Relaxed point defects in FeAs2O4 (P42/mbc)

Each is one defect in a periodic cell, named by the atoms that it adds and removes. Nearby atoms may have rearranged, and its site needn't be the most stable one. Unless it was free, the lattice is the bulk crystal's, which may come from another functional.

One interstitial O atom (As16Fe8O33), relaxed in r2SCAN+U with the lattice free:
57
Lattice="8.5371 -0.0135 5.6258 -0.0135 8.5402 5.6258 -8.5371 0.0135 5.6258" pbc="T T T"
O 3.038 0.915 2.828
As -1.504 1.662 2.828
Fe -4.275 0.037 4.247
Fe 4.256 0.007 4.23
O -2.714 1.616 4.233
O 1.533 2.666 4.239
Fe -0.001 4.278 4.235
O 3.319 1.201 5.626
As -6.937 1.485 5.639
As 1.6 1.471 5.643
O -0.96 3.099 5.641
O 0.94 5.471 5.642
As 2.66 5.757 5.611
O -5.218 1.215 5.656
As -2.676 2.822 5.66
Fe 4.262 0.024 7.035
O -2.691 1.591 7.046
O 5.823 1.603 7.049
O -7.004 2.68 7.043
O 1.591 2.689 7.045
Fe 0.04 4.247 7.044
O 2.714 6.945 7.048
Fe -4.281 0.02 7.052
O -1.546 5.868 7.062
O 3.084 0.945 8.454
As -1.479 1.606 8.454
As -5.774 2.652 8.454
As 2.796 2.662 8.454
O -1.117 3.299 8.454
O 7.311 3.366 8.454
O -3.812 4.898 8.454
O -7.349 5.246 8.454
O 1.231 5.191 8.454
As 5.731 5.884 8.454
As -2.639 6.011 8.454
As 1.507 6.907 8.454
O -3.044 7.661 8.454
O -1.546 5.868 9.845
O -2.691 1.591 9.862
O 1.591 2.689 9.862
Fe 0.04 4.247 9.864
O 6.95 5.866 9.862
O 2.714 6.945 9.86
O -5.884 7.029 9.88
As -2.676 2.822 11.248
As 6.927 7.087 11.234
O -0.96 3.099 11.267
O 0.94 5.471 11.266
As 2.66 5.757 11.297
As -1.61 7.1 11.3
O -3.314 7.377 11.258
O 5.223 7.363 11.276
Fe -0.001 4.278 12.672
O -1.587 5.879 12.672
O 2.653 7.016 12.653
As 1.468 6.948 14.08
O -3.094 7.609 14.08
